Relaxed structures: P4/nmm SrTiN2(001) on I41/amd TiO2(112)

2 cells of SrTiN2(001) on 1 of TiO2(112), with [1-10] along [1-10]; the film is strained by −0.4% and −2.4% in the plane and +1.3% along its normal. The learned potential PET-MAD placed the film on the substrate, for up to three pairs of terminations. DFT then relaxed up to 6 Å on each side of the interface, with the rest of the substrate held and the rest of the film rigid, and the same atoms of each slab alone.

The interface (24 N, 32 O, 12 Sr and 28 Ti atoms), relaxed in r2SCAN+rVV10:
96
Lattice="5.3533 0 0 0 5.4594 0 0 0 56" pbc="T T F"
O 5.276 2.22 7.22
O 4.09 4.95 7.221
Ti 4.228 1.005 8.207
Ti 5.136 3.733 8.206
O 0.067 0.151 9.2
O 3.947 2.88 9.201
O 2.679 0.786 9.462
O 1.334 3.515 9.463
Ti 2.595 2.453 10.489
Ti 1.419 5.182 10.486
O 1.326 1.464 11.454
O 2.688 4.193 11.456
O 3.99 2.121 11.839
O 0.023 4.851 11.838
Ti 0 1.102 12.8
Ti 4.015 3.832 12.8
O 4.015 0.102 13.773
O 0 2.831 13.773
O 1.338 0.79 14.161
O 2.677 3.52 14.161
Ti 1.338 2.519 15.133
Ti 2.677 5.249 15.133
O 2.677 1.519 16.106
O 1.338 4.249 16.106
O 0 2.208 16.493
O 4.015 4.937 16.493
Ti 4.015 1.207 17.466
Ti 0 3.937 17.466
O 0 0.207 18.439
O 4.015 2.937 18.439
O 2.677 0.895 18.826
O 1.338 3.625 18.826
Ti 2.677 2.625 19.799
Ti 1.338 5.354 19.799
O 1.311 1.616 20.784
O 2.704 4.346 20.784
O 3.996 2.263 21.183
O 0.018 4.993 21.183
Ti 5.303 1.289 22.11
Ti 4.064 4.019 22.11
O 4.056 0.196 23.209
O 5.311 2.926 23.209
O 1.331 0.883 23.413
O 2.683 3.612 23.413
Ti 2.523 0.039 24.397
Ti 1.491 2.769 24.397
O 2.63 1.577 25.395
O 1.384 4.307 25.396
Sr 3.317 2.217 27.705
Sr 0.694 4.947 27.705
N 0.617 2.22 28.006
N 3.395 4.949 28.006
Ti 0.654 2.226 29.81
Ti 3.357 4.955 29.81
N 2.006 0.863 30.493
N 4.681 0.864 30.543
N 2.005 3.593 30.493
N 4.683 3.593 30.543
Ti 3.34 2.229 31.174
Ti 0.671 4.959 31.174
N 3.344 2.23 33.008
N 0.667 4.96 33.008
Sr 0.667 2.232 33.137
Sr 3.344 4.962 33.137
Sr 3.344 2.232 35.634
Sr 0.667 4.962 35.634
N 0.667 2.23 35.764
N 3.344 4.959 35.764
Ti 0.667 2.23 37.6
Ti 3.344 4.96 37.6
N 2.006 0.864 38.282
N 4.682 0.865 38.284
N 2.005 3.595 38.284
N 4.682 3.594 38.282
Ti 3.343 2.231 38.966
Ti 0.667 4.961 38.966
N 3.344 2.23 40.802
N 0.667 4.96 40.802
Sr 0.667 2.232 40.931
Sr 3.344 4.962 40.931
Sr 3.344 2.232 43.428
Sr 0.667 4.962 43.428
N 0.667 2.23 43.558
N 3.344 4.959 43.558
Ti 0.667 2.23 45.392
Ti 3.344 4.96 45.392
N 2.004 0.865 46.063
N 4.68 0.865 46.064
N 2.003 3.594 46.064
N 4.681 3.595 46.063
Ti 3.345 2.232 46.74
Ti 0.669 4.961 46.74
N 3.349 2.228 48.563
N 0.672 4.958 48.563
Sr 0.675 2.236 48.752
Sr 3.351 4.965 48.752

The strained slab of P4/nmm SrTiN2(001) alone (24 N, 12 Sr and 12 Ti atoms), relaxed in r2SCAN+rVV10:
48
Lattice="5.3533 0 0 0 5.4594 0 0 0 34.56" pbc="T T F"
Sr 3.344 2.267 6.851
Sr 0.667 4.997 6.851
N 0.667 2.265 6.998
N 3.343 4.995 6.998
Ti 0.667 2.266 8.819
Ti 3.344 4.996 8.819
N 2.005 0.901 9.5
N 4.682 0.901 9.499
N 2.005 3.631 9.5
N 4.681 3.631 9.499
Ti 3.343 2.266 10.181
Ti 0.667 4.996 10.181
N 3.344 2.266 12.009
N 0.667 4.995 12.009
Sr 0.667 2.268 12.138
Sr 3.344 4.998 12.138
Sr 3.344 2.268 14.635
Sr 0.667 4.998 14.635
N 0.667 2.265 14.765
N 3.344 4.995 14.765
Ti 0.667 2.265 16.601
Ti 3.343 4.995 16.601
N 2.006 0.9 17.283
N 4.681 0.901 17.285
N 2.005 3.63 17.285
N 4.682 3.629 17.283
Ti 3.343 2.266 17.967
Ti 0.666 4.996 17.967
N 3.344 2.266 19.803
N 0.667 4.995 19.803
Sr 0.667 2.268 19.932
Sr 3.344 4.998 19.932
Sr 3.344 2.268 22.429
Sr 0.667 4.998 22.429
N 0.667 2.265 22.559
N 3.344 4.995 22.559
Ti 0.667 2.266 24.393
Ti 3.344 4.996 24.393
N 2.004 0.901 25.064
N 4.68 0.9 25.064
N 2.003 3.63 25.064
N 4.68 3.63 25.064
Ti 3.345 2.267 25.741
Ti 0.668 4.997 25.741
N 3.349 2.264 27.564
N 0.672 4.994 27.564
Sr 0.674 2.271 27.753
Sr 3.351 5.001 27.753
